Relaxed structures from a DFT study of interstitial O at the Σ5 (310)[001] symmetric tilt grain boundary in CsCl-type NiAl

They can include metastable forms and reference structures, such as a clean host or a free molecule. Learned potentials proposed many of the starting structures, and made any amorphous part.

A periodic cell (Al84Ni84O), relaxed in r2SCAN with the first 24 atoms held:
169
Lattice="8.5913 0 0 0 9.056 0 0 0 26.1439" pbc="T T T"
Ni 0 1.01 0
Ni 2.864 1.01 0
Ni 5.728 1.01 0
Al 1.432 5.395 0
Al 4.296 5.395 0
Al 7.159 5.395 0
Ni 0 7.196 1.179
Ni 2.864 7.196 1.179
Ni 5.728 7.196 1.179
Al 1.432 2.71 1.275
Al 4.296 2.71 1.275
Al 7.159 2.71 1.275
Al 1.432 0.002 1.853
Al 4.296 0.002 1.853
Al 7.159 0.002 1.853
Al 1.432 0.002 24.291
Al 4.296 0.002 24.291
Al 7.159 0.002 24.291
Al 1.432 2.71 24.869
Al 4.296 2.71 24.869
Al 7.159 2.71 24.869
Ni 0 7.196 24.965
Ni 2.864 7.196 24.965
Ni 5.728 7.196 24.965
Ni 0 4.57 2.003
Ni 2.864 4.57 2.003
Ni 5.728 4.571 2.005
Al 1.432 6.338 2.906
Al 4.296 6.339 2.908
Al 7.16 6.339 2.908
Ni -0.001 1.768 2.967
Ni 2.864 1.768 2.967
Ni 5.728 1.766 2.963
Ni 0.002 8.171 3.73
Ni 2.864 8.171 3.73
Ni 5.729 8.172 3.731
Al 1.433 3.619 3.843
Al 4.297 3.62 3.844
Al 7.16 3.62 3.844
Al 1.433 0.887 4.729
Al 4.295 0.886 4.73
Al 7.161 0.886 4.73
Ni 0.005 5.438 4.712
Ni 2.862 5.438 4.713
Ni 5.729 5.442 4.714
Al 1.433 7.261 5.577
Al 4.292 7.263 5.578
Al 7.166 7.263 5.578
Ni 0.003 2.691 5.665
Ni 2.864 2.691 5.665
Ni 5.729 2.691 5.666
Al 1.433 4.52 6.523
Al 4.296 4.526 6.513
Al 7.163 4.526 6.513
Ni 0.011 9.047 6.522
Ni 2.856 9.047 6.522
Ni 5.729 9.046 6.518
Ni 0.013 6.349 7.38
Ni 2.854 6.349 7.38
Ni 5.729 6.361 7.367
Al 1.434 1.783 7.477
Al 4.293 1.774 7.46
Al 7.165 1.774 7.46
Ni 2.874 3.607 8.311
Ni 5.73 3.604 8.307
Ni 8.585 3.606 8.312
Al 1.435 8.151 8.333
Al 4.288 8.158 8.313
Al 7.172 8.158 8.313
Al 1.435 5.408 9.228
Al 4.317 5.441 9.178
Al 7.143 5.441 9.178
Ni 0.014 0.873 9.331
Ni 2.854 0.873 9.331
Ni 5.73 0.861 9.303
Al 4.321 2.687 10.109
Al 7.139 2.687 10.11
Ni 2.877 7.265 10.105
Ni 5.73 7.291 10.07
Ni 8.585 7.264 10.105
Al 1.435 2.749 10.166
Ni 3.021 4.481 10.957
Ni 5.731 4.472 11.039
Ni 8.44 4.481 10.957
Al 1.434 0.03 11.222
Al 4.305 9.045 11.187
Al 7.155 9.045 11.187
Al 1.436 6.415 11.77
Al 4.331 6.364 11.799
Al 7.13 6.365 11.799
Ni 5.73 1.844 11.885
Ni 2.916 1.876 11.871
Ni 8.544 1.876 11.872
Al 1.435 3.4 13.082
Al 4.334 3.654 13.076
Al 7.128 3.654 13.076
O 1.433 5.176 13.057
Ni 2.881 8.12 13.075
Ni 5.731 8.09 13.075
Ni 8.579 8.12 13.075
Ni 5.731 1.837 14.261
Ni 2.918 1.865 14.275
Ni 8.544 1.865 14.276
Al 4.33 6.356 14.348
Al 7.131 6.356 14.347
Al 1.436 6.395 14.37
Al 1.435 0.02 14.927
Al 4.306 9.037 14.963
Al 7.155 9.037 14.963
Ni 5.731 4.465 15.114
Ni 3.019 4.474 15.193
Ni 8.443 4.474 15.194
Al 1.435 2.741 15.981
Al 4.322 2.679 16.037
Al 7.14 2.679 16.037
Ni 2.874 7.256 16.041
Ni 8.588 7.254 16.041
Ni 5.731 7.282 16.078
Ni 0.015 0.866 16.817
Ni 2.854 0.866 16.817
Ni 5.731 0.854 16.845
Al 1.435 5.4 16.92
Al 4.317 5.435 16.97
Al 7.144 5.435 16.97
Ni 2.875 3.601 17.835
Ni 5.73 3.598 17.838
Ni 8.585 3.602 17.835
Al 1.435 8.145 17.814
Al 4.288 8.152 17.832
Al 7.173 8.152 17.832
Al 1.434 1.778 18.669
Al 4.294 1.769 18.686
Al 7.166 1.769 18.686
Ni 0.013 6.344 18.768
Ni 2.855 6.344 18.768
Ni 5.729 6.356 18.781
Al 1.434 4.516 19.623
Al 4.296 4.521 19.633
Al 7.163 4.521 19.633
Ni 0.011 9.042 19.622
Ni 2.856 9.042 19.623
Ni 5.729 9.042 19.627
Ni 0.003 2.689 20.479
Ni 2.864 2.689 20.478
Ni 5.729 2.689 20.478
Al 1.433 7.258 20.569
Al 4.292 7.26 20.568
Al 7.166 7.261 20.568
Al 1.433 0.885 21.416
Al 4.296 0.884 21.415
Al 7.161 0.884 21.415
Ni 0.005 5.436 21.433
Ni 2.861 5.436 21.432
Ni 5.729 5.44 21.43
Al 1.433 3.617 22.301
Al 4.297 3.618 22.3
Al 7.16 3.618 22.3
Ni 0.002 8.169 22.414
Ni 2.863 8.169 22.414
Ni 5.728 8.171 22.413
Ni 0 1.768 23.176
Ni 2.865 1.768 23.176
Ni 5.728 1.765 23.18
Al 1.432 6.338 23.239
Al 4.296 6.339 23.237
Al 7.16 6.339 23.237
Ni 0 4.57 24.14
Ni 2.865 4.57 24.14
Ni 5.728 4.571 24.14

A periodic cell (Al84Ni84O), relaxed in r2SCAN with the first 24 atoms held:
169
Lattice="8.5913 0 0 0 9.056 0 0 0 26.1439" pbc="T T T"
Ni 0 1.01 0
Ni 2.864 1.01 0
Ni 5.728 1.01 0
Al 1.432 5.395 0
Al 4.296 5.395 0
Al 7.159 5.395 0
Ni 0 7.196 1.179
Ni 2.864 7.196 1.179
Ni 5.728 7.196 1.179
Al 1.432 2.71 1.275
Al 4.296 2.71 1.275
Al 7.159 2.71 1.275
Al 1.432 0.002 1.853
Al 4.296 0.002 1.853
Al 7.159 0.002 1.853
Al 1.432 0.002 24.291
Al 4.296 0.002 24.291
Al 7.159 0.002 24.291
Al 1.432 2.71 24.869
Al 4.296 2.71 24.869
Al 7.159 2.71 24.869
Ni 0 7.196 24.965
Ni 2.864 7.196 24.965
Ni 5.728 7.196 24.965
Ni 0 4.571 2.003
Ni 2.864 4.571 2.005
Ni 5.727 4.571 2.004
Al 1.432 6.34 2.908
Al 4.296 6.34 2.908
Al 7.16 6.339 2.906
Ni 0 1.769 2.967
Ni 2.864 1.766 2.963
Ni 5.727 1.769 2.968
Ni 0 8.172 3.73
Ni 2.865 8.174 3.731
Ni 5.73 8.172 3.73
Al 1.433 3.621 3.844
Al 4.296 3.621 3.844
Al 7.16 3.62 3.843
Al 1.432 0.888 4.73
Al 4.297 0.888 4.73
Al 7.16 0.889 4.729
Ni 2.865 5.444 4.714
Ni 5.733 5.44 4.713
Ni 8.589 5.44 4.713
Al 1.428 7.265 5.578
Al 4.302 7.265 5.578
Al 7.161 7.263 5.577
Ni 0 2.693 5.667
Ni 2.865 2.693 5.667
Ni 5.73 2.693 5.667
Al 1.432 4.528 6.513
Al 4.299 4.528 6.513
Al 7.161 4.522 6.523
Ni 2.865 9.049 6.517
Ni 5.739 9.049 6.522
Ni 8.583 9.049 6.522
Ni 2.866 6.364 7.366
Ni 5.74 6.352 7.38
Ni 8.582 6.351 7.38
Al 1.429 1.776 7.461
Al 4.302 1.776 7.461
Al 7.162 1.785 7.478
Ni 0.011 3.61 8.312
Ni 2.866 3.607 8.308
Ni 5.721 3.609 8.312
Al 1.425 8.161 8.313
Al 4.308 8.161 8.313
Al 7.162 8.153 8.333
Al 1.454 5.445 9.178
Al 4.279 5.445 9.178
Al 7.162 5.411 9.228
Ni 2.866 0.863 9.304
Ni 5.742 0.876 9.332
Ni 8.581 0.876 9.332
Al 1.458 2.69 10.109
Al 4.275 2.69 10.11
Ni 0.014 7.268 10.105
Ni 2.866 7.295 10.071
Ni 5.721 7.268 10.105
Al 7.162 2.753 10.166
Ni 0.16 4.485 10.957
Ni 2.867 4.474 11.038
Ni 5.574 4.485 10.957
Al 7.162 0.034 11.223
Al 1.441 9.048 11.19
Al 4.292 9.048 11.189
Al 1.468 6.368 11.8
Al 4.266 6.368 11.799
Al 7.163 6.42 11.77
Ni 2.866 1.848 11.885
Ni 0.052 1.88 11.871
Ni 5.681 1.88 11.872
Al 7.163 3.401 13.087
Al 1.47 3.655 13.077
Al 4.265 3.655 13.077
O 7.161 5.177 13.051
Ni 0.018 8.12 13.077
Ni 2.867 8.091 13.076
Ni 5.716 8.121 13.077
Ni 2.867 1.834 14.261
Ni 0.055 1.863 14.275
Ni 5.68 1.862 14.276
Al 1.467 6.354 14.348
Al 4.268 6.354 14.348
Al 7.163 6.39 14.37
Al 7.163 0.017 14.928
Al 1.443 9.035 14.965
Al 4.292 9.034 14.965
Ni 2.867 4.463 15.116
Ni 0.155 4.471 15.193
Ni 5.58 4.471 15.194
Al 1.458 2.676 16.037
Al 4.276 2.677 16.038
Al 7.163 2.739 15.981
Ni 0.01 7.254 16.041
Ni 5.725 7.252 16.041
Ni 2.867 7.279 16.078
Ni 2.867 0.851 16.846
Ni 5.743 0.864 16.818
Ni 8.582 0.864 16.818
Al 7.163 5.398 16.921
Al 1.453 5.433 16.971
Al 4.28 5.433 16.971
Ni 0.012 3.598 17.836
Ni 2.866 3.596 17.839
Ni 5.721 3.599 17.835
Al 1.424 8.15 17.833
Al 4.309 8.15 17.832
Al 7.162 8.142 17.814
Al 1.43 1.767 18.687
Al 4.302 1.767 18.686
Al 7.161 1.776 18.669
Ni 5.741 6.342 18.768
Ni 8.582 6.341 18.768
Ni 2.866 6.354 18.781
Al 1.433 4.52 19.633
Al 4.299 4.52 19.633
Al 7.161 4.514 19.623
Ni 2.866 9.04 19.628
Ni 5.739 9.04 19.623
Ni 8.584 9.041 19.623
Ni 0 2.687 20.479
Ni 2.865 2.687 20.479
Ni 5.73 2.687 20.479
Al 1.428 7.259 20.569
Al 4.302 7.259 20.568
Al 7.161 7.257 20.569
Al 1.432 0.883 21.416
Al 4.297 0.883 21.415
Al 7.16 0.884 21.416
Ni 2.865 5.439 21.43
Ni 5.732 5.435 21.433
Ni 8.589 5.434 21.432
Al 1.434 3.617 22.3
Al 4.296 3.617 22.3
Al 7.16 3.616 22.301
Ni -0.001 8.169 22.415
Ni 2.865 8.17 22.413
Ni 5.729 8.168 22.414
Ni 0.001 1.768 23.176
Ni 2.864 1.764 23.18
Ni 5.728 1.767 23.176
Al 1.432 6.338 23.237
Al 4.296 6.338 23.237
Al 7.16 6.338 23.239
Ni 0.001 4.569 24.14
Ni 2.865 4.57 24.14
Ni 5.728 4.57 24.14

A slab (Al84Ni84O, net moment 1.8 μB), relaxed in r2SCAN with the first 24 atoms held:
169
Lattice="8.5913 0 0 0 9.056 0 0 0 38.56" pbc="T T F"
Al 1.433 8.987 15.665
Al 4.297 8.987 15.665
Al 7.16 8.987 15.665
Al 1.433 2.622 16.239
Al 4.297 2.622 16.239
Al 7.16 2.622 16.239
Ni 0.001 7.125 16.329
Ni 2.865 7.125 16.329
Ni 5.728 7.125 16.329
Ni 0.001 0.925 17.533
Ni 2.865 0.925 17.533
Ni 5.728 0.925 17.533
Al 1.433 5.325 17.505
Al 4.297 5.325 17.505
Al 7.16 5.325 17.505
Ni 0.001 7.131 18.692
Ni 2.865 7.131 18.692
Ni 5.728 7.131 18.692
Al 1.433 2.632 18.786
Al 4.297 2.632 18.786
Al 7.16 2.632 18.786
Al 1.433 8.985 19.389
Al 4.297 8.985 19.389
Al 7.16 8.985 19.389
O 0.002 8.969 5.293
Al 1.359 8.818 6.375
Al 7.237 8.818 6.376
Al 4.298 8.79 6.475
Ni 2.856 4.569 6.643
Ni 5.739 4.569 6.643
Ni 0.002 4.574 6.672
Al 4.298 2.709 7.232
Al 1.418 2.724 7.276
Al 7.178 2.723 7.276
Ni 2.817 7.159 7.387
Ni 5.779 7.159 7.387
Ni 0.002 7.068 7.526
Ni 2.811 0.852 8.027
Ni 5.784 0.852 8.027
Ni 0.003 0.854 8.258
Al 4.298 5.396 8.313
Al 1.453 5.356 8.36
Al 7.142 5.356 8.361
Al 4.298 8.088 9.14
Ni 0.002 3.501 9.234
Ni 2.887 3.504 9.201
Ni 5.709 3.503 9.201
Al 1.44 8.082 9.168
Al 7.156 8.082 9.168
Al 1.459 1.698 10.027
Al 4.298 1.673 9.974
Al 7.137 1.697 10.027
Ni 2.877 6.301 10.148
Ni 5.718 6.301 10.149
Ni 0.002 6.267 10.177
Al 1.447 4.434 10.99
Al 4.298 4.441 10.981
Al 7.148 4.434 10.99
Ni 0.002 8.969 10.979
Ni 2.88 8.956 10.992
Ni 5.715 8.956 10.993
Ni 0.002 2.604 11.846
Ni 2.88 2.59 11.837
Ni 5.716 2.59 11.837
Al 1.436 7.185 11.938
Al 4.297 7.181 11.943
Al 7.159 7.185 11.938
Al 1.436 0.807 12.773
Al 4.297 0.802 12.781
Al 7.159 0.806 12.773
Ni 0.001 5.353 12.787
Ni 2.868 5.358 12.795
Ni 5.727 5.358 12.795
Al 1.438 3.538 13.66
Al 4.297 3.54 13.662
Al 7.157 3.538 13.66
Ni 0.002 8.102 13.774
Ni 2.865 8.096 13.783
Ni 5.729 8.096 13.782
Ni 0.001 1.696 14.53
Ni 2.865 1.692 14.534
Ni 5.729 1.692 14.533
Al 1.432 6.258 14.603
Al 4.297 6.257 14.607
Al 7.162 6.259 14.603
Ni 0.001 4.484 15.498
Ni 2.864 4.486 15.505
Ni 5.73 4.486 15.505
Ni 0.002 4.507 19.497
Ni 2.866 4.506 19.499
Ni 5.729 4.506 19.499
Al 1.434 6.27 20.427
Al 4.297 6.27 20.427
Al 7.161 6.27 20.427
Ni 0.001 1.698 20.488
Ni 2.865 1.698 20.487
Ni 5.728 1.698 20.488
Al 1.433 3.563 21.345
Al 4.297 3.563 21.346
Al 7.161 3.563 21.345
Ni 0.002 8.09 21.275
Ni 2.866 8.091 21.274
Ni 5.729 8.09 21.274
Ni 0.002 5.371 22.234
Ni 2.866 5.371 22.235
Ni 5.73 5.371 22.235
Al 1.434 0.814 22.253
Al 4.297 0.814 22.254
Al 7.161 0.814 22.254
Ni 0.003 2.644 23.149
Ni 2.866 2.644 23.148
Ni 5.73 2.644 23.148
Al 1.434 7.18 23.13
Al 4.298 7.18 23.13
Al 7.162 7.18 23.13
Al 1.435 4.463 24.048
Al 4.298 4.463 24.048
Al 7.162 4.463 24.048
Ni 0.003 8.975 24.058
Ni 2.866 8.975 24.059
Ni 5.73 8.975 24.059
Al 1.435 1.743 24.945
Al 4.299 1.743 24.945
Al 7.162 1.743 24.945
Ni 0.003 6.265 24.961
Ni 2.867 6.264 24.961
Ni 5.73 6.264 24.961
Ni 0.003 3.556 25.85
Ni 2.867 3.556 25.851
Ni 5.731 3.556 25.851
Al 1.435 8.072 25.861
Al 4.299 8.072 25.861
Al 7.163 8.072 25.861
Ni 0.004 0.859 26.746
Ni 2.867 0.859 26.746
Ni 5.731 0.859 26.746
Al 1.435 5.347 26.795
Al 4.299 5.347 26.795
Al 7.163 5.347 26.795
Al 1.436 2.677 27.666
Al 4.3 2.677 27.666
Al 7.164 2.677 27.666
Ni 0.004 7.142 27.66
Ni 2.868 7.143 27.66
Ni 5.732 7.143 27.66
Al 1.436 8.982 28.519
Al 4.3 8.982 28.519
Al 7.163 8.982 28.519
Ni 0.004 4.466 28.675
Ni 2.868 4.466 28.675
Ni 5.732 4.466 28.675
Ni 0.004 1.723 29.398
Ni 2.868 1.723 29.397
Ni 5.731 1.724 29.397
Al 1.436 6.288 29.568
Al 4.3 6.288 29.568
Al 7.163 6.288 29.568
Ni 0.004 8.128 30.229
Ni 2.868 8.128 30.229
Ni 5.731 8.128 30.229
Al 1.436 3.506 30.441
Al 4.3 3.506 30.441
Al 7.164 3.506 30.441
Al 1.436 0.706 31.29
Al 4.3 0.706 31.291
Al 7.164 0.706 31.291
Ni 0.004 2.456 32.028
Ni 2.868 2.456 32.028
Ni 5.732 2.456 32.028

A slab (Al84Ni84O, net moment 1.6 μB), relaxed in r2SCAN with the first 24 atoms held:
169
Lattice="8.5913 0 0 0 9.056 0 0 0 38.56" pbc="T T F"
Al 1.433 8.987 15.665
Al 4.297 8.987 15.665
Al 7.16 8.987 15.665
Al 1.433 2.622 16.239
Al 4.297 2.622 16.239
Al 7.16 2.622 16.239
Ni 0.001 7.125 16.329
Ni 2.865 7.125 16.329
Ni 5.728 7.125 16.329
Ni 0.001 0.925 17.533
Ni 2.865 0.925 17.533
Ni 5.728 0.925 17.533
Al 1.433 5.325 17.505
Al 4.297 5.325 17.505
Al 7.16 5.325 17.505
Ni 0.001 7.131 18.692
Ni 2.865 7.131 18.692
Ni 5.728 7.131 18.692
Al 1.433 2.632 18.786
Al 4.297 2.632 18.786
Al 7.16 2.632 18.786
Al 1.433 8.985 19.389
Al 4.297 8.985 19.389
Al 7.16 8.985 19.389
O 1.427 1.406 5.637
Al 1.434 8.926 6.427
Al 4.343 8.832 6.548
Al 7.117 8.831 6.548
Ni 2.888 4.585 6.631
Ni 5.729 4.588 6.647
Ni 8.57 4.585 6.632
Al 1.434 2.634 6.902
Al 4.319 2.725 7.257
Al 7.139 2.725 7.258
Ni 5.729 7.114 7.423
Ni 0.024 7.214 7.4
Ni 2.845 7.214 7.399
Ni 5.73 0.902 8.177
Ni 2.939 0.843 8.255
Ni 8.519 0.841 8.258
Al 1.434 5.395 8.29
Al 4.28 5.387 8.335
Al 7.178 5.387 8.335
Ni 0.043 3.466 9.1
Ni 2.825 3.467 9.101
Ni 5.729 3.525 9.211
Al 1.435 8.108 9.173
Al 4.318 8.068 9.199
Al 7.141 8.067 9.199
Al 1.435 1.695 10.022
Al 4.308 1.721 10.058
Al 7.152 1.722 10.058
Ni 0.019 6.293 10.124
Ni 2.849 6.293 10.124
Ni 5.729 6.256 10.153
Al 1.434 4.428 10.941
Al 4.272 4.43 10.962
Al 7.187 4.43 10.962
Ni 2.878 8.974 10.997
Ni 5.729 8.96 11.028
Ni 8.581 8.974 10.996
Ni 0.016 2.611 11.852
Ni 2.852 2.611 11.852
Ni 5.73 2.623 11.861
Al 1.434 7.186 11.931
Al 4.294 7.172 11.934
Al 7.164 7.172 11.933
Al 1.433 0.806 12.779
Al 4.296 0.814 12.789
Al 7.163 0.814 12.788
Ni 0.011 5.347 12.775
Ni 2.855 5.347 12.775
Ni 5.729 5.345 12.783
Al 1.434 3.545 13.667
Al 4.292 3.546 13.666
Al 7.166 3.546 13.665
Ni 0 8.098 13.773
Ni 2.867 8.098 13.773
Ni 5.729 8.095 13.776
Ni 0.005 1.693 14.542
Ni 2.862 1.693 14.542
Ni 5.729 1.7 14.536
Al 1.433 6.259 14.597
Al 4.295 6.256 14.596
Al 7.163 6.256 14.596
Ni 0.002 4.488 15.51
Ni 2.864 4.488 15.51
Ni 5.729 4.489 15.505
Ni 0.002 4.506 19.499
Ni 2.865 4.506 19.499
Ni 5.729 4.506 19.499
Al 1.433 6.271 20.427
Al 4.297 6.27 20.427
Al 7.161 6.27 20.427
Ni 0.001 1.699 20.488
Ni 2.865 1.699 20.488
Ni 5.729 1.698 20.488
Al 1.434 3.563 21.345
Al 4.298 3.563 21.346
Al 7.161 3.563 21.346
Ni 0.002 8.091 21.275
Ni 2.865 8.091 21.275
Ni 5.729 8.09 21.275
Ni 0.002 5.371 22.235
Ni 2.866 5.371 22.235
Ni 5.73 5.371 22.235
Al 1.433 0.814 22.254
Al 4.297 0.814 22.254
Al 7.161 0.814 22.254
Ni 0.003 2.645 23.149
Ni 2.866 2.645 23.149
Ni 5.73 2.644 23.149
Al 1.434 7.18 23.131
Al 4.298 7.18 23.131
Al 7.162 7.18 23.131
Al 1.434 4.463 24.048
Al 4.298 4.463 24.048
Al 7.162 4.463 24.048
Ni 0.003 8.975 24.059
Ni 2.866 8.975 24.059
Ni 5.73 8.975 24.059
Al 1.435 1.743 24.945
Al 4.299 1.743 24.945
Al 7.162 1.743 24.945
Ni 0.003 6.265 24.961
Ni 2.867 6.265 24.961
Ni 5.73 6.265 24.961
Ni 0.003 3.556 25.851
Ni 2.867 3.556 25.851
Ni 5.731 3.556 25.851
Al 1.435 8.072 25.861
Al 4.299 8.072 25.861
Al 7.163 8.072 25.861
Ni 0.003 0.859 26.746
Ni 2.867 0.859 26.746
Ni 5.731 0.859 26.746
Al 1.435 5.347 26.796
Al 4.299 5.347 26.796
Al 7.163 5.347 26.796
Al 1.436 2.677 27.666
Al 4.3 2.677 27.666
Al 7.163 2.677 27.666
Ni 0.004 7.143 27.66
Ni 2.868 7.143 27.66
Ni 5.731 7.143 27.66
Al 1.436 8.982 28.519
Al 4.3 8.982 28.519
Al 7.163 8.982 28.519
Ni 0.004 4.466 28.676
Ni 2.868 4.466 28.676
Ni 5.732 4.466 28.676
Ni 0.004 1.724 29.398
Ni 2.868 1.724 29.398
Ni 5.731 1.724 29.398
Al 1.436 6.288 29.569
Al 4.3 6.288 29.568
Al 7.163 6.288 29.568
Ni 0.004 8.128 30.229
Ni 2.867 8.128 30.229
Ni 5.731 8.128 30.229
Al 1.436 3.506 30.442
Al 4.3 3.506 30.442
Al 7.163 3.506 30.441
Al 1.436 0.706 31.291
Al 4.3 0.706 31.291
Al 7.164 0.706 31.291
Ni 0.004 2.456 32.028
Ni 2.868 2.456 32.028
Ni 5.732 2.456 32.028

A slab (Al84Ni84O, net moment 1.3 μB), relaxed in r2SCAN with the first 24 atoms held:
169
Lattice="8.5913 0 0 0 9.056 0 0 0 38.56" pbc="T T F"
Al 1.433 8.987 15.665
Al 4.297 8.987 15.665
Al 7.16 8.987 15.665
Al 1.433 2.622 16.239
Al 4.297 2.622 16.239
Al 7.16 2.622 16.239
Ni 0.001 7.125 16.329
Ni 2.865 7.125 16.329
Ni 5.728 7.125 16.329
Ni 0.001 0.925 17.533
Ni 2.865 0.925 17.533
Ni 5.728 0.925 17.533
Al 1.433 5.325 17.505
Al 4.297 5.325 17.505
Al 7.16 5.325 17.505
Ni 0.001 7.131 18.692
Ni 2.865 7.131 18.692
Ni 5.728 7.131 18.692
Al 1.433 2.632 18.786
Al 4.297 2.632 18.786
Al 7.16 2.632 18.786
Al 1.433 8.985 19.389
Al 4.297 8.985 19.389
Al 7.16 8.985 19.389
Al 1.434 8.825 6.5
Al 4.298 8.825 6.5
Al 7.162 8.825 6.5
Ni 0.001 4.575 6.643
Ni 2.865 4.575 6.643
Ni 5.729 4.575 6.643
Al 1.434 2.725 7.248
Al 4.298 2.725 7.248
Al 7.161 2.725 7.248
Ni 0.002 7.136 7.399
Ni 2.866 7.136 7.399
Ni 5.73 7.136 7.399
Ni 0.002 0.877 8.125
Ni 2.866 0.877 8.125
Ni 5.73 0.877 8.125
Al 1.434 5.374 8.339
Al 4.298 5.374 8.339
Al 7.161 5.374 8.339
Ni 0.002 3.506 9.209
Ni 2.866 3.506 9.209
Ni 5.73 3.506 9.209
Al 1.434 8.079 9.167
Al 4.298 8.079 9.167
Al 7.162 8.079 9.167
Al 1.434 1.692 10.019
Al 4.298 1.692 10.019
Al 7.162 1.692 10.019
Ni 0.002 6.283 10.15
Ni 2.866 6.283 10.15
Ni 5.729 6.283 10.15
Al 1.434 4.436 10.986
Al 4.298 4.437 10.986
Al 7.161 4.437 10.986
Ni 0.002 8.957 10.995
Ni 2.866 8.957 10.995
Ni 5.729 8.957 10.995
Ni 0.002 2.599 11.845
Ni 2.866 2.599 11.845
Ni 5.73 2.599 11.844
Al 1.434 7.179 11.937
Al 4.297 7.179 11.937
Al 7.161 7.179 11.937
Al 1.433 0.805 12.777
Al 4.297 0.805 12.777
Al 7.161 0.805 12.777
Ni 0.002 5.354 12.795
Ni 2.865 5.354 12.795
Ni 5.729 5.354 12.796
Al 1.434 3.539 13.663
Al 4.298 3.539 13.663
Al 7.161 3.539 13.663
Ni 0.002 8.096 13.777
Ni 2.866 8.096 13.777
Ni 5.729 8.096 13.777
Ni 0.001 1.693 14.533
Ni 2.865 1.693 14.533
Ni 5.729 1.692 14.532
Al 1.433 6.258 14.605
Al 4.297 6.258 14.604
Al 7.161 6.258 14.605
Ni 0.001 4.486 15.504
Ni 2.865 4.486 15.504
Ni 5.729 4.486 15.504
Ni 0.002 4.507 19.497
Ni 2.865 4.507 19.497
Ni 5.729 4.507 19.5
Al 1.433 6.271 20.428
Al 4.297 6.27 20.428
Al 7.161 6.27 20.427
Ni 0.001 1.699 20.488
Ni 2.865 1.699 20.488
Ni 5.729 1.698 20.486
Al 1.434 3.563 21.344
Al 4.298 3.563 21.344
Al 7.161 3.563 21.344
Ni 0.001 8.09 21.278
Ni 2.866 8.09 21.278
Ni 5.729 8.09 21.275
Ni 0.002 5.369 22.233
Ni 2.866 5.369 22.233
Ni 5.73 5.369 22.235
Al 1.433 0.815 22.251
Al 4.299 0.815 22.253
Al 7.159 0.815 22.253
Ni 0.002 2.646 23.147
Ni 2.867 2.646 23.147
Ni 5.73 2.647 23.147
Al 1.434 7.176 23.131
Al 4.298 7.178 23.132
Al 7.162 7.178 23.132
Al 1.435 4.464 24.05
Al 4.298 4.463 24.052
Al 7.162 4.463 24.052
Ni 0.003 8.973 24.051
Ni 2.867 8.974 24.051
Ni 5.731 8.977 24.061
Al 1.435 1.744 24.938
Al 4.299 1.746 24.942
Al 7.163 1.746 24.942
Ni 0.003 6.264 24.968
Ni 2.867 6.264 24.968
Ni 5.731 6.265 24.961
Ni 0.006 3.553 25.855
Ni 2.864 3.553 25.855
Ni 5.731 3.557 25.86
Al 1.435 8.069 25.856
Al 4.299 8.072 25.86
Al 7.163 8.072 25.86
Ni 0.011 0.857 26.732
Ni 2.86 0.857 26.732
Ni 5.731 0.865 26.735
Al 1.436 5.348 26.801
Al 4.297 5.349 26.796
Al 7.165 5.349 26.796
Al 1.436 2.666 27.676
Al 4.283 2.673 27.671
Al 7.18 2.673 27.671
Ni 5.732 7.145 27.663
Ni 0.008 7.153 27.671
Ni 2.865 7.153 27.67
Al 1.436 8.991 28.512
Al 4.297 8.994 28.507
Al 7.167 8.994 28.507
Ni 0.009 4.468 28.678
Ni 2.864 4.468 28.678
Ni 5.732 4.464 28.668
Ni 5.732 1.731 29.362
Ni 0.032 1.719 29.465
Ni 2.841 1.719 29.464
Al 1.436 6.288 29.585
Al 4.296 6.286 29.558
Al 7.168 6.287 29.558
Ni 0.002 8.135 30.223
Ni 2.87 8.135 30.223
Ni 5.732 8.106 30.205
Al 1.437 3.489 30.413
Al 4.311 3.526 30.429
Al 7.152 3.526 30.429
Al 4.35 0.699 31.241
Al 7.115 0.7 31.241
Al 1.437 0.628 31.34
Ni 5.732 2.482 32.019
Ni 3.051 2.465 32.114
Ni 8.415 2.465 32.114
O 1.437 1.722 32.748
